Relaxed surfaces of Sr2Al6O11 (Pnnm)

Miller indices refer to the conventional cell with roughly a = 4.9 Å, b = 21.9 Å, c = 8.4 Å. A slab's termination, or an adsorbate's site, needn't be the most stable one. Unless it was free, the lattice is the bulk crystal's, which may come from another functional.

A (131) slab (72 Al, 132 O and 24 Sr atoms), relaxed in r2SCAN with the first 91 atoms held:
228
Lattice="9.7195 0 0 -2.3609 25.33 0 0 0 27.4797" pbc="T T F"
O 6.801 21.433 11.63
Al 5.001 1.393 11.677
O 8.958 4.38 11.739
Al 6.736 23.193 11.666
O 4.104 4.592 11.848
O 3.254 1.741 11.892
Sr 4.81 7.075 11.88
Al 2.499 15.831 11.87
Al 7.359 15.831 11.87
Sr 0.188 24.588 11.86
O 8.12 1.953 12.001
Al 2.357 4.94 12.062
Al 7.981 8.47 12.074
O 7.916 10.23 12.109
Al -0.05 13.723 12.258
O 0.945 16.782 12.357
O 5.035 19.417 12.402
O 1.942 22.737 12.383
Al 0.033 2.814 12.48
O -0.106 7.956 12.5
O 1.697 14.082 12.453
O 5.773 16.706 12.467
Sr 5.842 11.893 12.609
O 6.551 14.283 12.581
O 2.598 11.48 12.663
O 2.37 6.476 12.881
Al 3.121 9.837 12.863
O 6.597 3.734 12.999
Al 6.158 20.582 13.031
O 0.899 1.213 13.118
O 1.637 3.697 13.086
Al 4.919 15.128 13.088
O 5.728 1.156 13.239
O 7.259 23.842 13.189
O 6.876 7.816 13.278
Al 4.959 4.184 13.372
Sr 2.595 18.849 13.421
O 0.528 20.431 13.364
O 4.754 9.725 13.521
O 3.314 16.094 13.549
Al 1.246 7.603 13.575
Al 2.552 12.967 13.568
O 8.074 16.038 13.625
Sr 4.015 24.001 13.573
Al 2.453 2.111 13.698
Al 7.313 2.111 13.698
Sr 8.249 5.551 13.823
O -0.77 13.458 13.847
O 4.19 13.514 13.771
Al -0.008 16.585 13.828
Al 1.299 21.949 13.82
O 7.511 19.827 13.875
Al 9.666 0.038 14.024
O 2.016 9.12 14.031
Sr -0.05 10.703 13.974
O 5.388 21.736 14.118
O 8.898 3.066 14.157
O 5.005 5.71 14.207
O 3.268 0.525 14.31
O 4.006 3.009 14.278
Al 7.345 14.424 14.308
O 8.028 0.488 14.396
Al 6.106 8.97 14.365
Al -0.577 19.715 14.533
O 0.175 23.076 14.515
O -0.053 18.072 14.733
O 5.714 15.269 14.814
Sr 6.422 17.659 14.787
Al 4.873 1.408 14.916
O 6.491 12.846 14.928
O 0.847 15.47 14.943
O 2.651 21.596 14.896
O 0.603 6.815 15.012
O 7.229 10.135 14.993
O 1.599 12.77 15.038
Al 2.594 15.829 15.137
O 4.348 19.322 15.287
Al 4.283 21.082 15.322
Al 0.187 24.612 15.333
O 6.505 2.269 15.395
O 1.651 2.481 15.504
Sr 2.357 4.964 15.536
Al 0.046 13.72 15.526
Al 4.906 13.72 15.526
Sr 7.455 22.477 15.516
O -1.56 24.96 15.548
Al -0.095 2.829 15.719
Al 5.528 6.359 15.73
O 3.307 25.172 15.657
O 5.463 8.119 15.765
Al 7.217 11.612 15.915
O 6.811 11.72 7.807
O 3.648 5.46 8.024
O 6.541 6.913 7.991
O 0.893 3.938 8.369
Sr 6.745 9.295 8.432
O 0.69 12.436 8.446
Al 4.917 6.475 8.509
Sr 8.357 13.761 8.594
Al 2.399 4.562 8.804
Al 0.679 10.802 8.831
O -1.113 16.278 8.78
O 7.592 21.064 8.939
O 2.005 9.748 9.001
Al 5.74 11.97 9.096
O 4.342 7.932 9.245
O 4.682 13.354 9.247
O 3.399 3.221 9.511
O 8.997 5.929 9.474
Al 7.353 6.374 9.474
O -0.777 10.151 9.493
O 8.091 3.236 9.574
Al 7.253 17.055 9.568
Al -1.263 22.33 9.606
Sr 9.29 0.985 9.716
Al 3.571 9.399 9.75
O 4.832 10.593 9.663
Sr 5.425 20.702 9.674
O 1.927 0.478 9.798
Al -0.155 4.222 9.779
O 0.544 18.125 9.844
O 3.158 22.316 9.845
O 5.76 5.454 9.931
O 5.926 18.252 9.851
Sr 2.275 13.312 10.032
O 6.492 15.548 10.108
Sr 0.925 7.539 10.177
O 1.669 15.643 10.209
Al 2.355 2.024 10.344
Al 4.767 4.005 10.263
Al 0.013 16.411 10.313
O 0.235 21.96 10.344
O -2.017 23.696 10.314
O 1.96 5.372 10.399
O 6.962 12.303 10.424
Al 5.295 14.426 10.395
Al 2.064 18.355 10.469
Al 3.585 23.803 10.547
O 7.307 7.787 10.589
O 5.769 2.688 10.766
O 0.812 2.751 10.78
Al 8.377 11.259 10.777
Al 1.869 21.68 10.879
O 2.654 25.157 10.88
O 2.227 19.973 11.049
O -1.604 17.332 11.114
Sr -0.854 19.675 11.142
Al 7.451 3.348 11.207
O -0.823 14.921 11.22
O 3.383 17.518 11.205
O 5.112 23.757 11.281
O 3.102 8.929 11.389
O -0.019 12.217 11.358
Al 5.111 17.945 11.427
O 4.046 14.827 11.471
O -0.737 11.945 16.039
O 8.215 14.595 16.02
O 2.529 17.368 15.971
O -0.529 20.633 16.004
O 7.198 5.877 16.1
Sr 3.336 9.965 16.072
Al 7.176 0.872 16.185
O 3.287 14.601 16.152
O 0.286 9.446 16.295
O 4.124 12.227 16.346
O -0.089 4.378 16.513
Al 0.769 7.806 16.528
O 4.099 1.469 16.614
O 8.858 1.531 16.631
Al 3.834 18.328 16.609
Al 2.452 13.101 16.837
O 4.961 21.765 16.801
Al 8.712 5.728 16.852
Al 2.56 2.202 17.04
O 2.455 7.714 16.983
O 5.214 17.324 16.966
O 0.619 24.189 16.99
Al 0.139 0.21 17.138
Sr 0.094 16.643 17.133
O 4.699 6 17.226
Al 0.21 10.92 17.164
Sr 1.631 21.993 17.217
O 0.736 13.811 17.324
O 5.681 14.087 17.309
O 6.453 11.327 17.414
O 3.018 3.759 17.548
O 6.508 24.086 17.469
O -0.452 7.133 17.611
O 1.848 11.418 17.58
Al 7.342 14.559 17.578
O 7.527 18.829 17.596
Al -1.035 20.126 17.619
Al 2.694 25.308 17.597
Al 3.991 7.481 17.701
Sr 7.224 8.766 17.706
O 6.536 0.964 17.82
Sr 5.333 3.166 17.792
O 1.513 1.003 17.882
O 3.277 19.457 17.892
Al 4.908 23.162 17.93
O 3.265 23.611 17.924
Al 4.967 12.615 17.961
O 7.617 16.149 18.154
Al 6.527 17.494 18.205
O -1.863 21.548 18.153
O 4.736 8.833 18.429
O 0.514 19.808 18.407
O 3.349 13.244 18.522
O -0.709 11.187 18.612
Al 1.857 18.786 18.598
Al 0.157 24.988 18.581
Sr 3.904 15.856 18.732
Al -0.059 13.001 18.799
O 7.94 13.396 18.809
O 1.81 17.127 18.824
Sr 5.555 20.203 18.915
Al 7.34 23.04 18.88
O 4.018 0.306 19.015
Al 7.258 11.583 19.061
O -1.082 24.044 19.323
Al 2.437 11.932 19.373
O 5.718 22.615 19.406
O 5.551 12.063 19.525
O 5.5 17.827 19.53
Al 5.021 10.251 19.619
O 6.778 9.953 19.741
O 3.372 10.627 19.965
O 1.086 12.767 20.023

A (100) slab (72 Al, 132 O and 24 Sr atoms), relaxed in r2SCAN with the first 76 atoms held:
228
Lattice="8.404 0 0 0 21.9361 0 0 0 29.3376" pbc="T T F"
O 4.202 0.985 12.615
O 4.202 9.745 12.602
O 1.33 9.912 12.583
O 7.074 9.912 12.583
O 1.37 1.067 12.714
O 7.034 1.067 12.714
Al 1.726 15.663 12.867
Al 6.678 15.663 12.867
Sr 4.202 18.895 12.871
O 0 15.431 13.146
O 2.209 4.731 13.328
O 6.195 4.731 13.328
Sr 0 18.547 13.257
Al 0 0 13.448
Al 2.799 0 13.448
Al 5.605 0 13.448
O 2.678 7.597 13.432
O 5.726 7.597 13.432
Al 0 10.968 13.448
Al 2.697 12.6 13.407
Al 5.707 12.6 13.407
Al 2.697 9.336 13.49
Al 5.707 9.336 13.49
O 2.678 14.339 13.464
O 5.726 14.339 13.464
Sr 0 3.389 13.639
O 2.209 17.205 13.569
O 6.195 17.205 13.569
O 0 6.506 13.751
Sr 4.202 3.041 14.025
Al 1.726 6.273 14.03
Al 6.678 6.273 14.03
O 1.37 20.869 14.182
O 7.034 20.869 14.182
O 1.33 12.025 14.314
O 7.074 12.025 14.314
O 4.202 12.191 14.294
O 4.202 20.951 14.281
O 2.872 1.056 15.024
O 5.532 1.056 15.024
O 0 1.223 15.043
O 0 9.983 15.056
O 2.832 9.901 15.155
O 5.572 9.901 15.155
Sr 0 14.009 15.313
Al 2.476 17.241 15.308
Al 5.928 17.241 15.308
O 4.202 17.474 15.587
Sr 4.202 14.357 15.698
O 1.993 6.237 15.769
O 6.411 6.237 15.769
Al 1.505 20.304 15.848
Al 6.899 20.304 15.848
Al 4.202 0 15.889
Al 1.505 1.632 15.931
Al 6.899 1.632 15.931
O 1.524 3.371 15.874
O 6.88 3.371 15.874
Al 1.403 10.968 15.889
Al 4.202 10.968 15.889
Al 7.001 10.968 15.889
O 1.524 18.565 15.905
O 6.88 18.565 15.905
O 1.993 15.699 16.01
O 6.411 15.699 16.01
Sr 4.202 7.579 16.081
O 4.202 4.463 16.192
Al 2.476 4.695 16.471
Al 5.928 4.695 16.471
Sr 0 7.927 16.466
O 2.832 12.035 16.624
O 5.572 12.035 16.624
O 0 11.953 16.723
O 0 20.713 16.735
O 2.872 20.88 16.755
O 5.532 20.88 16.755
O 4.169 10.113 7.739
O 2.408 13.983 7.735
O 5.934 13.982 7.725
O 1.255 0.347 7.775
O 6.9 1.173 7.787
O 3.929 1.738 7.821
O 1.566 10.904 7.817
O 6.788 10.9 7.816
Al 6.657 15.424 8.127
Al 1.651 15.397 8.172
O 1.952 4.921 8.308
O 8.355 15.572 8.33
Al 2.834 0.463 8.403
Al 5.334 0.847 8.379
O 6.242 4.924 8.397
Al 2.685 9.576 8.444
Al 5.655 9.584 8.445
Al 2.556 12.362 8.443
Al 5.811 12.366 8.44
Sr 3.941 19.032 8.362
Sr 4.081 4.021 8.479
O 4.312 21.291 8.491
Al 8.153 0.287 8.59
O 2.267 16.945 8.648
O 5.991 16.962 8.564
O 2.469 7.901 8.666
O 5.812 7.904 8.664
Al 8.383 11.258 8.738
Sr 0.053 18.51 8.748
Sr 8.292 3.78 8.774
Al 1.642 6.433 9.066
Al 6.632 6.448 9.096
O 8.341 6.66 9.245
O 4.185 12.427 9.223
O 1.951 19.891 9.222
O 7.423 20.682 9.166
O 1.287 12.415 9.679
O 7.088 12.417 9.671
O 8.391 10.167 10.15
O 2.744 0.801 10.176
O 5.49 1.061 10.176
O 8.35 1.235 10.164
O 2.8 10.123 10.209
O 5.581 10.131 10.208
Al 5.841 17.206 10.337
Al 2.459 17.163 10.433
O 4.151 17.605 10.618
O 2.111 6.246 10.834
Sr 8.383 14.043 10.794
O 6.837 18.553 10.766
Al 6.978 20.332 10.833
O 6.226 6.304 10.875
Sr 4.153 7.674 10.909
Al 1.616 20.099 10.919
Al 1.47 1.643 11.038
O 1.499 3.356 11.032
Al 1.412 11.045 11.048
Al 6.973 11.044 11.05
Sr 4.196 14.137 11.003
Al 4.196 0.095 11.053
Al 6.857 1.721 11.062
O 6.951 3.429 11.087
Al 4.192 10.931 11.062
O 2.065 15.582 11.093
O 6.331 15.687 11.091
O 1.389 18.316 11.168
O 4.193 4.326 11.295
Sr 8.373 7.852 11.435
Al 2.498 4.692 11.548
Al 5.878 4.729 11.555
O 5.555 20.868 11.727
O 2.873 12.079 11.767
O 5.521 12.083 11.768
O 0.079 20.639 11.763
O 2.94 20.781 11.848
O 8.396 11.986 11.944
O 4.194 1.017 17.394
O 7.142 9.813 17.489
O 1.319 1.115 17.57
O 7.075 1.111 17.57
O 4.281 9.671 17.575
O 1.353 9.9 17.611
Al 1.676 15.697 17.783
Al 6.7 15.66 17.789
Sr 4.171 18.82 17.902
O 8.395 15.293 18.042
O 6.267 4.614 18.244
O 2.129 4.719 18.247
O 5.591 7.348 18.17
Al 2.771 0.075 18.288
Al 5.614 0.077 18.289
Sr 8.398 3.169 18.335
Al 8.398 11.064 18.285
Al 5.671 12.611 18.3
Al 2.655 12.69 18.276
O 5.702 14.324 18.306
O 2.749 14.397 18.251
Al 8.394 21.899 18.277
Al 5.818 9.131 18.418
Sr 8.355 18.643 18.429
Sr 4.181 3.075 18.543
Al 2.776 9.364 18.504
O 6.314 17.214 18.503
O 2.023 17.272 18.462
O 2.635 7.585 18.571
O 8.353 6.637 18.719
Al 6.66 6.195 18.905
Al 1.639 6.238 19.001
O 1.379 21.099 19.13
O 7.002 21.091 19.129
O 6.946 11.769 19.162
O 1.287 12.03 19.162
O 4.148 12.203 19.174
O 4.189 21.134 19.188
O 2.886 1.449 19.667
O 5.489 1.447 19.658
O 8.387 1.458 20.114
O 6.153 8.923 20.115
O 4.139 17.626 20.092
O 3.221 9.714 20.171
Al 2.429 17.416 20.242
Al 5.844 17.401 20.271
Al 4.181 0.29 20.599
Sr 4.255 7.542 20.589
Sr 4.09 14.749 20.564
O 6.469 5.977 20.689
Al 3.951 11.254 20.748
O 1.611 18.872 20.674
O 6.67 18.869 20.672
O 1.789 5.994 20.773
O 0.11 10.323 20.847
Al 1.609 1.398 20.897
Al 6.758 1.394 20.894
Al 7.035 11.431 20.935
Sr 8.283 14.987 20.856
O 2.039 15.892 20.94
Al 6.887 20.544 20.893
Al 1.453 20.552 20.893
O 4.153 4.603 21.008
Sr 8.143 8.064 20.975
Al 1.132 11.815 20.959
O 6.155 15.889 21.03
Al 5.853 4.429 21.165
Al 2.455 4.456 21.211
O 8.131 12.705 21.518
O 2.586 21.868 21.521
O 5.768 21.872 21.521
O 1.731 3.013 21.612
O 6.611 3.015 21.601
O 5.457 11.315 21.562
O 2.698 12.14 21.551
O 8.371 21.08 21.598
